Relaxed structures: Cmcm CaSO4(010) on P2/c ScTaO4(010)

1 cell of CaSO4(010) on 2 of ScTaO4(010), with [100] along [101]; the film is strained by +4.0% and −2.6% in the plane and −0.2% along its normal. The learned potential PET-MAD placed the film on the substrate, for up to three pairs of terminations. DFT then relaxed up to 6 Å on each side of the interface, with the rest of the substrate held and the rest of the film rigid, and the same atoms of each slab alone.

The interface (12 Ca, 112 O, 12 S, 16 Sc and 16 Ta atoms), relaxed in r2SCAN+rVV10:
168
Lattice="-4.6735 5.1068 0 -4.9332 -5.1068 0 0 0 56" pbc="T T F"
O -3.641 -2.82 7.521
O -6.046 0.28 7.522
O -1.242 0.28 7.522
O -3.511 2.287 7.521
Sc -4.843 -1.269 8.131
Sc -4.713 3.837 8.131
Ta -7.182 1.281 8.609
Ta -2.379 1.281 8.609
O -6.194 -2.278 9.142
O -8.296 -0.264 9.146
O -3.493 -0.264 9.146
O -6.064 2.829 9.142
O -3.544 -2.838 10.293
O -6.137 0.292 10.295
O -1.334 0.292 10.295
O -3.414 2.269 10.293
Ta -7.237 -1.275 10.754
Ta -2.434 -1.275 10.754
Sc -4.9 -3.831 11.513
Sc -4.771 1.276 11.513
O -5.994 -2.083 11.91
O -8.484 -0.47 11.911
O -3.68 -0.47 11.911
O -5.865 3.024 11.91
O -3.746 -3.035 13.187
O -5.926 0.482 13.187
O -1.123 0.482 13.187
O -3.616 2.072 13.187
Sc -4.836 -1.277 13.543
Sc -4.706 3.83 13.543
Ta -7.173 1.277 14.367
Ta -2.369 1.277 14.367
O -6.214 -2.226 14.776
O -8.261 -0.328 14.776
O -3.458 -0.328 14.776
O -6.084 2.881 14.776
O -3.523 -2.881 15.973
O -6.149 0.328 15.973
O -1.346 0.328 15.973
O -3.393 2.226 15.973
Ta -7.238 -1.277 16.382
Ta -2.434 -1.277 16.382
Sc -4.901 -3.83 17.206
Sc -4.771 1.277 17.206
O -5.991 -2.072 17.562
O -8.484 -0.482 17.562
O -3.681 -0.482 17.562
O -5.861 3.035 17.562
O -3.746 -3.035 18.863
O -5.926 0.482 18.863
O -1.123 0.482 18.863
O -3.616 2.072 18.863
Sc -4.836 -1.277 19.218
Sc -4.706 3.83 19.218
Ta -7.173 1.277 20.043
Ta -2.369 1.277 20.043
O -6.214 -2.226 20.451
O -8.261 -0.328 20.451
O -3.458 -0.328 20.451
O -6.084 2.881 20.451
O -3.523 -2.881 21.648
O -6.149 0.328 21.648
O -1.346 0.328 21.648
O -3.393 2.226 21.648
Ta -7.238 -1.277 22.057
Ta -2.434 -1.277 22.057
Sc -4.901 -3.83 22.881
Sc -4.771 1.277 22.881
O -5.991 -2.072 23.237
O -8.484 -0.482 23.237
O -3.681 -0.482 23.237
O -5.861 3.035 23.237
O -3.75 -3.031 24.54
O -5.922 0.479 24.54
O -1.121 0.475 24.519
O -3.618 2.079 24.519
Sc -4.836 -1.277 24.901
Sc -4.706 3.83 24.899
Ta -7.173 1.277 25.7
Ta -2.369 1.277 25.682
O -6.203 -2.245 26.125
O -8.249 -0.321 26.107
O -3.469 -0.308 26.125
O -6.096 2.875 26.107
O -1.341 0.308 27.287
O -3.398 2.246 27.287
O -3.53 -2.894 27.355
O -6.142 0.342 27.355
Ta -2.435 -1.303 27.78
Ta -7.237 -1.249 27.78
Sc -4.987 -3.82 28.411
Sc -4.685 1.269 28.411
O -6.018 -2.1 28.892
O -3.655 -0.452 28.892
O -8.499 -0.399 28.882
O -5.847 2.953 28.882
O -1.357 0.573 30.162
O -3.382 1.983 30.16
Ca -4.705 3.832 30.904
S -2.37 1.279 30.989
O -8.134 0.547 31.341
O -6.211 2.014 31.345
O -6.593 -2.861 31.853
O -3.079 0.312 31.852
S -7.173 1.28 32.168
Ca -4.837 -1.274 32.286
O -3.243 -2.886 33.067
O -6.432 0.338 33.067
O -0.83 -0.386 33.22
O -3.908 2.946 33.221
Ca -2.37 1.279 34.081
S -4.707 3.833 34.094
O -5.686 -2.104 34.38
O -3.988 -0.443 34.381
O -8.767 -0.468 34.981
O -5.581 3.029 34.981
S -4.837 -1.274 35.269
Ca -7.173 1.28 35.26
O -4.014 -2.14 36.138
O -5.66 -0.408 36.138
O -1.533 0.427 36.307
O -3.208 2.137 36.307
S -2.373 1.281 37.177
Ca -4.708 3.835 37.162
O -8.036 0.46 37.47
O -6.314 2.099 37.471
O -6.435 -3.018 38.051
O -3.241 0.47 38.053
S -7.175 1.278 38.347
Ca -4.836 -1.274 38.365
O -3.323 -2.961 39.221
O -6.351 0.414 39.221
O -0.872 -0.416 39.391
O -3.87 2.98 39.391
Ca -2.371 1.281 40.245
S -4.709 3.834 40.261
O -5.699 -2.094 40.554
O -3.977 -0.455 40.555
O -8.772 -0.464 41.135
O -5.577 3.024 41.137
S -4.838 -1.275 41.431
Ca -7.173 1.28 41.448
O -4.014 -2.14 42.305
O -5.66 -0.408 42.305
O -1.533 0.427 42.475
O -3.208 2.137 42.474
S -2.371 1.282 43.337
Ca -4.708 3.836 43.385
O -8.033 0.457 43.642
O -6.314 2.101 43.641
O -6.454 -2.994 44.222
O -3.221 0.451 44.221
S -7.174 1.279 44.519
Ca -4.836 -1.272 44.59
O -3.317 -2.966 45.401
O -6.355 0.42 45.401
O -0.895 -0.454 45.661
O -3.846 3.013 45.662
Ca -2.37 1.281 46.305
S -4.707 3.833 46.572
O -5.712 -2.1 46.76
O -3.96 -0.45 46.761
O -8.823 -0.383 47.406
O -5.525 2.944 47.408
Ca -7.173 1.282 47.579
S -4.838 -1.274 47.663
O -4.005 -2.174 48.469
O -5.674 -0.373 48.465

The strained slab of Cmcm CaSO4(010) alone (12 Ca, 48 O and 12 S atoms), relaxed in r2SCAN+rVV10:
72
Lattice="-4.6735 5.1068 0 -4.9332 -5.1068 0 0 0 32" pbc="T T F"
O -1.538 0.381 6.836
O -3.209 2.182 6.84
S -2.372 1.281 7.642
Ca -4.706 3.837 7.727
O -7.987 0.387 7.899
O -6.362 2.176 7.899
O -6.429 -3.001 8.544
O -3.245 0.453 8.546
S -7.174 1.281 8.734
Ca -4.837 -1.272 9.001
O -3.367 -3.012 9.644
O -6.309 0.467 9.645
O -0.849 -0.408 9.902
O -3.893 2.971 9.904
Ca -2.37 1.282 10.715
S -4.708 3.835 10.786
O -5.7 -2.09 11.082
O -3.977 -0.452 11.084
O -8.778 -0.453 11.663
O -5.572 3.017 11.662
Ca -7.175 1.284 11.92
S -4.839 -1.272 11.968
O -4.016 -2.137 12.832
O -5.661 -0.405 12.832
O -1.534 0.429 13.002
O -3.21 2.14 13.002
S -2.374 1.283 13.871
Ca -4.709 3.837 13.856
O -8.037 0.462 14.165
O -6.315 2.101 14.166
O -6.436 -3.015 14.746
O -3.242 0.473 14.748
S -7.176 1.281 15.042
Ca -4.838 -1.271 15.059
O -3.325 -2.959 15.916
O -6.352 0.416 15.916
O -0.873 -0.414 16.085
O -3.871 2.983 16.085
Ca -2.373 1.284 16.94
S -4.711 3.837 16.955
O -5.7 -2.091 17.249
O -3.979 -0.452 17.25
O -8.773 -0.462 17.829
O -5.579 3.026 17.831
S -4.84 -1.273 18.125
Ca -7.174 1.282 18.143
O -4.016 -2.137 19
O -5.661 -0.405 19
O -1.534 0.429 19.169
O -3.21 2.14 19.169
S -2.372 1.284 20.032
Ca -4.709 3.838 20.079
O -8.035 0.459 20.336
O -6.315 2.103 20.336
O -6.455 -2.992 20.916
O -3.223 0.453 20.916
S -7.175 1.282 21.214
Ca -4.837 -1.27 21.284
O -3.319 -2.964 22.096
O -6.356 0.422 22.096
O -0.896 -0.452 22.356
O -3.848 3.016 22.356
Ca -2.371 1.283 22.999
S -4.708 3.836 23.266
O -5.713 -2.097 23.454
O -3.961 -0.448 23.456
O -8.825 -0.381 24.101
O -5.527 2.947 24.103
Ca -7.174 1.284 24.273
S -4.839 -1.271 24.358
O -4.006 -2.171 25.164
O -5.675 -0.37 25.159
